Relaxed structures: P42/mnm CoF2(110) on P42/mnm MnF2(110)

1 cell of CoF2(110) on 1 of MnF2(110), with [001] along [001]; the film is strained by +4.4% and +3.5% in the plane and −2.1% along its normal. The learned potential PET-MAD placed the film on the substrate, for up to three pairs of terminations. DFT then relaxed up to 6 Å on each side of the interface, with the rest of the substrate held and the rest of the film rigid, and the same atoms of each slab alone.

The interface (12 Co, 48 F and 12 Mn atoms), relaxed in r2SCAN+rVV10:
72
Lattice="3.2897 0 0 0 6.8383 0 0 0 53.76" pbc="T T F"
F 0 0 7.369
Mn 1.645 0 8.71
F 1.645 2.078 8.71
Mn 0 3.419 8.71
F 1.645 4.76 8.71
F 0 0 10.051
F 0 3.419 10.788
Mn 0 0 12.129
F 1.645 1.341 12.129
Mn 1.645 3.419 12.129
F 1.645 5.498 12.129
F 0 3.419 13.47
F 0 0 14.207
Mn 1.645 0 15.548
F 1.645 2.078 15.548
Mn 0 3.419 15.548
F 1.645 4.76 15.548
F 0 0 16.889
F 0 3.419 17.627
Mn 0 0 18.967
F 1.645 1.341 18.967
Mn 1.645 3.419 18.967
F 1.645 5.498 18.967
F 0 3.419 20.308
F 0 0 21.046
Mn 1.645 0 22.382
F 1.645 2.077 22.383
Mn 0 3.419 22.384
F 1.645 4.761 22.384
F 0 6.838 23.722
F 0 3.419 24.461
Mn 3.289 0 25.79
F 1.645 1.343 25.787
Mn 1.645 3.419 25.8
F 1.645 5.496 25.786
F 0 3.42 27.135
F 3.289 6.836 27.863
F 1.645 2.079 29.097
Co 0.001 3.416 29.109
F 1.645 4.752 29.099
Co 1.644 6.835 29.105
F 3.289 6.836 30.347
F 0.001 3.416 31.082
F 1.646 1.337 32.314
Co 1.646 3.416 32.323
F 1.646 5.496 32.313
Co 0.001 6.835 32.314
F 0.002 3.416 33.57
F 0.002 6.833 34.284
F 1.647 2.073 35.529
Co 0.001 3.415 35.531
F 1.645 4.758 35.532
Co 1.646 6.835 35.531
F 0.002 6.835 36.778
F 0.002 3.414 37.492
F 1.645 1.339 38.739
Co 1.646 3.415 38.738
F 1.647 5.492 38.736
Co 0.001 6.834 38.738
F 0.002 3.416 39.985
F 0.002 6.833 40.699
F 1.639 2.058 41.948
F 1.639 4.768 41.946
Co 1.648 6.831 41.919
Co 3.283 3.414 41.981
F 0.005 6.834 43.188
F 3.288 3.416 43.936
Co 0.012 6.837 45.137
F 1.654 1.237 45.322
Co 1.66 3.415 45.346
F 1.657 5.598 45.326
F 0.015 3.412 46.407

The strained slab of P42/mnm CoF2(110) alone (12 Co and 24 F atoms), relaxed in r2SCAN+rVV10:
36
Lattice="3.2897 0 0 0 6.8383 0 0 0 32" pbc="T T F"
F 0.004 0.03 6.733
F 1.649 2.174 7.845
Co 1.648 6.821 7.829
F 1.648 4.665 7.86
Co 0.004 3.405 7.993
F 0.002 6.83 9.198
F 0.001 3.415 9.949
F 1.646 1.345 11.18
Co 1.646 3.414 11.209
F 1.646 5.482 11.183
Co 0.001 6.832 11.159
F 0.001 3.416 12.436
F 0 6.833 13.15
F 1.645 2.073 14.395
Co 0 3.415 14.396
F 1.644 4.759 14.397
Co 1.645 6.835 14.397
F 0.001 6.835 15.643
F 0 3.414 16.357
F 1.644 1.339 17.605
Co 1.645 3.416 17.604
F 1.645 5.492 17.602
Co 0 6.835 17.603
F 0.001 3.416 18.851
F 0 6.833 19.564
F 1.638 2.059 20.814
Co 3.282 3.414 20.847
F 1.638 4.768 20.811
Co 1.647 6.831 20.784
F 0.004 6.835 22.054
F 3.286 3.417 22.802
Co 0.011 6.837 24.002
F 1.653 1.238 24.187
Co 1.659 3.416 24.211
F 1.656 5.599 24.192
F 0.014 3.412 25.273
